Relaxed structures: I4/mcm Ta2B(101) on F-43m GaN(110)

2 cells of Ta2B(101) on 3 of GaN(110), with [010] along [1-1-2]; the film is strained by +3.2% and −4.5% in the plane and +0.6% along its normal. The learned potential PET-MAD placed the film on the substrate, for up to three pairs of terminations. DFT then relaxed up to 6 Å on each side of the interface, with the rest of the substrate held and the rest of the film rigid, and the same atoms of each slab alone.

The interface (14 B, 36 Ga, 36 N and 28 Ta atoms), relaxed in r2SCAN+rVV10:
114
Lattice="3.1795 4.4965 0 -6.359 4.4965 0 0 0 44.8" pbc="T T F"
N -3.177 3.362 7.024
N 0.003 3.362 7.024
N -3.177 7.858 7.024
Ga -1.588 2.466 7.252
Ga 1.592 2.466 7.252
Ga -1.588 6.962 7.252
Ga 0.002 0.015 8.581
Ga -3.177 4.512 8.581
Ga 0.002 4.512 8.581
N -4.768 5.612 8.621
N -1.588 5.612 8.621
N 1.591 5.612 8.621
Ga -1.589 2.258 10.233
Ga 1.591 2.258 10.233
N -3.179 3.382 10.206
N 0.001 3.382 10.206
Ga -1.589 6.754 10.233
N -3.179 7.878 10.206
Ga 0 0 11.799
N -1.59 1.124 11.799
Ga -3.179 4.497 11.799
Ga 0 4.497 11.799
N -4.769 5.621 11.799
N -1.59 5.621 11.799
Ga -1.59 2.248 13.389
Ga 1.59 2.248 13.389
N -3.179 3.372 13.389
N 0 3.372 13.389
Ga -1.59 6.745 13.389
N -3.179 7.869 13.389
Ga 0 0 14.979
N -1.59 1.124 14.979
Ga -3.179 4.497 14.979
Ga 0 4.497 14.979
N -4.769 5.621 14.979
N -1.59 5.621 14.979
Ga -1.59 2.248 16.569
Ga 1.59 2.248 16.569
N -3.179 3.372 16.569
N 0 3.372 16.569
Ga -1.59 6.745 16.569
N -3.179 7.869 16.569
Ga 0 0 18.158
N -1.59 1.124 18.158
Ga -3.179 4.497 18.158
Ga 0 4.497 18.158
N -4.769 5.621 18.158
N -1.59 5.621 18.158
Ga 1.591 2.268 19.718
N -3.173 3.357 19.723
Ga -1.589 6.749 19.738
N -3.175 7.878 19.748
Ga -1.586 2.231 19.775
N -0.005 3.373 19.759
Ga -6.337 4.51 21.344
Ga -3.179 4.509 21.274
N -4.761 5.637 21.28
N -1.583 5.613 21.315
Ga -0.014 4.483 21.368
N 1.588 5.6 21.393
Ga 1.575 2.303 22.823
N -3.175 3.383 22.829
Ga -1.549 6.705 22.906
N -3.134 7.836 22.892
Ga -1.619 2.21 23.021
N -0.04 3.354 22.959
N -4.793 5.681 24.348
Ga -3.203 4.56 24.369
N -1.516 5.65 24.566
Ga -2.837 8.628 24.63
Ga -0.042 4.303 24.706
N 1.199 5.856 24.741
Ta -3.385 2.443 25.943
Ta 1.484 2.331 26.032
Ta -0.932 0.852 26.545
B -0.823 3.153 26.625
B -2.628 7.671 26.587
Ta -2.306 5.286 26.704
Ta -4.717 4.778 27.937
Ta 0.077 4.783 27.983
B 0.164 2.401 28.062
B -1.41 6.906 28.101
Ta -2.185 2.892 28.53
Ta -3.776 7.388 28.59
Ta -0.686 0.797 29.774
Ta -2.284 5.282 29.773
B -4.677 5.807 30.162
B 0.081 5.832 30.159
Ta -4.491 3.44 30.394
Ta 0.268 3.434 30.395
Ta -2.027 2.839 31.66
Ta -3.616 7.335 31.66
B -3.385 4.919 31.97
B 1.384 4.919 31.97
Ta 0.556 1.015 32.274
Ta -1.034 5.511 32.274
Ta -4.444 3.377 33.544
Ta 0.325 3.377 33.544
B -2.16 4.027 33.732
B 2.609 4.027 33.732
Ta -1.827 1.601 34.16
Ta -3.417 6.097 34.16
Ta -5.703 5.342 35.358
Ta -0.934 5.342 35.358
B -0.562 2.893 35.828
B -2.152 7.389 35.828
Ta -3.074 3.637 36.015
Ta 1.696 3.637 36.015
Ta -1.783 1.549 37.284
B 0.448 2.145 37.332
Ta -3.372 6.046 37.284
B -1.142 6.641 37.332
Ta -5.51 4.205 37.794
Ta -0.74 4.205 37.794

The strained slab of I4/mcm Ta2B(101) alone (14 B and 28 Ta atoms), relaxed in r2SCAN+rVV10:
42
Lattice="3.1795 4.4965 0 -6.359 4.4965 0 0 0 25.6" pbc="T T F"
Ta -3.32 2.605 6.982
Ta 1.45 2.604 6.982
Ta -0.767 0.824 7.495
B -0.896 3.106 7.451
Ta -2.356 5.32 7.495
B -2.486 7.602 7.451
Ta -4.693 4.767 8.744
Ta 0.077 4.767 8.744
B 0.125 2.397 8.943
B -1.465 6.894 8.943
Ta -2.214 2.875 9.408
Ta -3.804 7.372 9.408
Ta -0.689 0.778 10.607
Ta -2.279 5.274 10.607
B -4.695 5.802 10.993
B 0.074 5.802 10.993
Ta -4.502 3.424 11.238
Ta 0.267 3.424 11.238
Ta -2.035 2.828 12.495
Ta -3.625 7.324 12.495
B -3.393 4.908 12.804
B 1.376 4.908 12.804
Ta 0.547 1.004 13.109
Ta -1.042 5.5 13.109
Ta -4.452 3.366 14.379
Ta 0.317 3.366 14.379
B -2.168 4.016 14.567
B 2.601 4.016 14.567
Ta -1.836 1.59 14.995
Ta -3.425 6.086 14.995
Ta -5.711 5.331 16.192
Ta -0.942 5.331 16.192
B -0.57 2.882 16.663
B -2.16 7.378 16.663
Ta -3.082 3.626 16.849
Ta 1.687 3.626 16.849
Ta -1.791 1.538 18.119
Ta -3.381 6.035 18.119
B 0.44 2.134 18.166
B -1.15 6.63 18.166
Ta -5.518 4.194 18.628
Ta -0.749 4.194 18.628
